Relaxed structures: F-43m BeSe(110) on Cmcm CaPtO3(110)

2 cells of BeSe(110) on 1 of CaPtO3(110), with [001] along [1-10]; the film is strained by +0.9% and +0.3% in the plane and −0.1% along its normal. The learned potential PET-MAD placed the film on the substrate, for up to three pairs of terminations. DFT then relaxed up to 6 Å on each side of the interface, with the rest of the substrate held and the rest of the film rigid, and the same atoms of each slab alone.

The strained slab of F-43m BeSe(110) alone (20 Be and 20 Se atoms), relaxed in r2SCAN+rVV10:
40
Lattice="5.169 0 0 0 7.3569 0 0 0 30.24" pbc="T T F"
Se 0.719 3.677 6.827
Se 0.719 7.356 6.827
Be 1.724 1.838 7.364
Be 1.724 5.517 7.364
Be 4.669 -0.001 8.692
Be 4.67 3.678 8.692
Se 3.379 1.839 8.758
Se 3.379 5.517 8.758
Se 0.779 0 10.563
Be 2.074 1.839 10.588
Se 0.779 3.678 10.563
Be 2.074 5.517 10.588
Se 3.377 1.839 12.388
Be 4.663 3.677 12.388
Se 3.377 5.518 12.388
Be 4.663 7.356 12.388
Se 0.792 0 14.209
Be 2.079 1.838 14.209
Se 0.792 3.679 14.209
Be 2.079 5.517 14.209
Se 3.377 1.839 16.031
Be 4.663 3.677 16.031
Se 3.377 5.518 16.031
Be 4.663 7.356 16.031
Se 0.792 0 17.853
Be 2.079 1.838 17.853
Se 0.792 3.679 17.853
Be 2.079 5.517 17.853
Be 4.656 3.677 19.65
Be 4.656 7.356 19.65
Se 3.368 1.838 19.67
Se 3.368 5.517 19.67
Be 2.087 1.837 21.535
Se 0.795 3.676 21.478
Be 2.087 5.516 21.535
Se 0.795 7.355 21.478
Be 4.29 3.675 22.864
Be 4.29 7.353 22.864
Se 3.296 1.835 23.403
Se 3.296 5.514 23.403

The interface (20 Be, 16 Ca, 48 O, 16 Pt and 20 Se atoms), relaxed in r2SCAN+rVV10:
120
Lattice="5.169 0 0 0 7.3569 0 0 0 56" pbc="T T F"
O 0.733 0.928 7.005
O 3.147 4.321 7.562
Ca 4.322 2.398 7.675
O 0.853 5.71 8.26
Pt 1.425 0.264 8.625
Pt 1.645 3.95 8.69
O 2.377 2.01 8.799
Ca 4.006 5.598 9.281
O 5.018 0.347 9.831
O 5.011 3.416 9.754
O 2.263 7.033 10.525
O 2.223 3.99 10.594
Ca 3.392 1.832 10.863
O 4.973 5.515 11.391
Pt 0.545 3.674 11.663
Pt 0.584 7.351 11.673
O 1.341 1.837 11.899
Ca 2.92 5.553 12.372
O 4.042 0.347 12.766
O 4.042 3.331 12.766
O 1.294 4.026 13.538
O 1.294 7.009 13.538
Ca 2.44 1.839 13.904
O 3.996 5.518 14.4
Pt 4.775 0 14.649
Pt 4.775 3.679 14.649
O 0.385 1.839 14.897
Ca 1.94 5.518 15.393
O 3.087 0.347 15.759
O 3.087 3.331 15.759
O 0.339 4.026 16.532
O 0.339 7.009 16.532
Ca 1.485 1.839 16.897
O 3.041 5.518 17.393
Pt 3.82 0 17.642
Pt 3.82 3.679 17.642
O 4.599 1.839 17.89
Ca 0.986 5.518 18.387
O 2.132 0.347 18.752
O 2.132 3.331 18.752
O 4.553 4.026 19.525
O 4.553 7.009 19.525
Ca 0.53 1.839 19.89
O 2.086 5.518 20.387
Pt 2.865 0 20.635
Pt 2.865 3.679 20.635
O 3.644 1.839 20.884
Ca 0.03 5.518 21.38
O 1.177 0.347 21.746
O 1.177 3.331 21.746
O 3.598 4.026 22.518
O 3.598 7.009 22.518
Ca 4.744 1.839 22.884
O 1.131 5.518 23.38
Pt 1.91 0 23.629
Pt 1.91 3.679 23.629
O 2.689 1.839 23.877
Ca 4.245 5.518 24.373
O 0.222 0.347 24.739
O 0.222 3.331 24.739
O 2.67 4.033 25.491
O 2.629 7.013 25.509
Ca 3.801 1.835 25.874
O 0.186 5.508 26.379
Pt 0.998 3.672 26.6
Pt 0.952 7.353 26.605
O 1.746 1.831 26.86
Ca 3.332 5.458 27.45
O 4.514 3.256 27.683
O 4.473 0.298 27.857
O 1.771 7.013 28.378
O 1.798 3.997 28.468
Ca 2.809 1.754 28.868
O 4.572 5.394 29.378
Pt 0.175 3.578 29.595
Pt 0.287 7.143 29.652
O 0.85 1.688 30.155
O 3.751 2.791 30.603
O 1.622 6.589 31.027
Ca 3.137 4.936 31.061
Be 4.901 1.97 31.295
Se 0.674 3.925 32.037
Be 0.905 6.212 32.306
Se 4.359 0.15 32.356
Be 3.382 0.364 34.418
Se 2.144 2.158 34.352
Se 2.138 5.873 34.359
Be 3.163 3.968 34.781
Se 4.763 0.333 36.173
Be 0.915 2.139 36.167
Se 4.786 4.01 36.199
Be 0.859 5.874 36.197
Be 3.466 0.328 38.013
Se 2.179 2.169 38.013
Be 3.466 4.007 38.013
Se 2.179 5.847 38.013
Se 4.764 0.33 39.835
Be 0.881 2.167 39.835
Se 4.764 4.008 39.835
Be 0.881 5.846 39.835
Be 3.466 0.328 41.657
Se 2.179 2.169 41.657
Be 3.466 4.007 41.657
Se 2.179 5.847 41.657
Se 4.764 0.33 43.478
Be 0.881 2.167 43.478
Se 4.764 4.008 43.478
Be 0.881 5.846 43.478
Be 3.459 0.328 45.275
Se 2.17 2.167 45.295
Be 3.459 4.007 45.275
Se 2.17 5.846 45.295
Se 4.767 0.327 47.103
Se 4.767 4.006 47.103
Be 0.889 2.167 47.16
Be 0.889 5.845 47.16
Be 3.093 0.326 48.489
Be 3.093 4.004 48.489
Se 2.099 2.165 49.028
Se 2.099 5.843 49.028
